Relaxed crystal structures

Pd2CuAl (P4/mmm), relaxed in r2SCAN:
{"group": "P4/mmm", "cell": {"a": 3.977, "c": 3.433}, "sites": [["Pd", "2e", 0, 0.5, 0.5], ["Cu", "1a", 0, 0, 0], ["Al", "1c", 0.5, 0.5, 0]]}

Pt2CuAl (P4/mmm), relaxed in r2SCAN:
{"group": "P4/mmm", "cell": {"a": 2.848, "c": 6.811}, "sites": [["Pt", "2h", 0.5, 0.5, 0.2411], ["Cu", "1b", 0, 0, 0.5], ["Al", "1a", 0, 0, 0]]}

Pt2CuAl (Cmmm), relaxed in r2SCAN:
{"group": "Cmmm", "cell": {"a": 5.608, "b": 6.905, "c": 2.852}, "sites": [["Pt", "4f", 0.25, 0.25, 0.5], ["Cu", "2b", 0.5, 0, 0], ["Al", "2a", 0, 0, 0]]}

Pd2AuAl (P4/mmm), relaxed in r2SCAN:
{"group": "P4/mmm", "cell": {"a": 2.931, "c": 7.037}, "sites": [["Pd", "2h", 0.5, 0.5, 0.2158], ["Au", "1b", 0, 0, 0.5], ["Al", "1a", 0, 0, 0]]}

Pt2CuAl (Pmmn), relaxed in r2SCAN:
{"group": "Pmmn", "origin": 2, "cell": {"a": 5.657, "b": 4.382, "c": 4.451}, "sites": [["Pt", "4f", 0.0001, 0.25, 0.7819], ["Cu", "2b", 0.25, 0.75, 0.7147], ["Al", "2a", 0.25, 0.25, 0.2854]]}
